Relaxed point defects in HfTa5C6 (C2/m)

Each is one defect in a periodic cell, named by the atoms that it adds and removes. Nearby atoms may have rearranged, and its site needn't be the most stable one. Unless it was free, the lattice is the bulk crystal's, which may come from another functional.

Nd in place of one Hf atom (C36Hf5NdTa30), relaxed in r2SCAN:
72
Lattice="3.6699 0 -10.3605 10.0776 -4.76 -5.1735 -20.1552 0 10.347" pbc="T T T"
Ta 6.438 -1.602 -10.365
C 1.848 -3.163 -9.041
C 7.337 -3.161 -9.046
C 4.636 -1.691 -8.975
C 1.722 0 -8.984
Ta 0.008 -3.18 -7.772
Ta 5.513 -3.203 -7.746
Ta 2.746 -1.595 -7.744
Ta -0.021 0 -7.748
C -1.83 -3.156 -6.508
C 3.661 -3.162 -6.482
C 0.907 -1.605 -6.489
C -1.829 0 -6.472
Ta -3.639 -3.158 -5.192
Ta 1.835 -3.172 -5.18
Ta -0.914 -1.59 -5.184
Ta 4.584 -1.59 -5.177
Hf -3.665 0 -5.185
Hf 1.835 0 -5.18
C 0.009 -3.162 -3.879
C 5.5 -3.156 -3.853
C -8.229 -1.597 -3.868
C -2.74 -1.599 -3.872
C 2.763 -1.605 -3.871
C -5.505 0 -3.879
C -0.015 0 -3.886
C -5.441 -3.069 -3.802
Ta -7.332 -3.165 -2.571
Ta -1.843 -3.203 -2.614
Ta 3.662 -3.18 -2.588
Ta -10.069 -1.58 -2.599
Ta -4.564 -1.557 -2.573
Ta 0.924 -1.595 -2.616
Ta -7.321 0 -2.589
Ta -1.839 0 -2.614
C -0.966 -1.691 -1.385
C -9.17 -3.155 -1.316
C -3.667 -3.161 -1.315
C 1.821 -3.163 -1.319
C -11.908 -1.604 -1.334
C -6.416 -1.598 -1.308
C -9.135 0 -1.306
C -3.629 0 -1.273
Ta -10.992 -3.17 -0.01
Ta -5.494 -3.17 -0.004
Ta 0 -3.198 0
Ta -8.243 -1.588 -0.007
Ta -2.768 -1.602 0.005
Hf -10.989 0 -0.021
Hf -5.496 0 0.007
Nd 0 0 0
C -7.315 -3.155 1.302
C -10.069 -1.598 1.295
C -4.577 -1.604 1.321
C -12.856 0 1.26
C -7.35 0 1.293
Ta -9.153 -3.165 2.557
Ta -11.921 -1.557 2.559
Ta -6.416 -1.58 2.585
Ta -14.647 0 2.601
Ta -9.165 0 2.576
C -11.044 -3.069 3.788
C -13.745 -1.599 3.859
C -8.256 -1.597 3.854
C -16.47 0 3.873
C -10.98 0 3.866
Ta -12.846 -3.158 5.178
Ta -10.078 -1.562 5.174
Hf -12.821 0 5.172
C -14.657 0 6.458
Ta -16.464 0 7.734
C -18.208 0 8.97
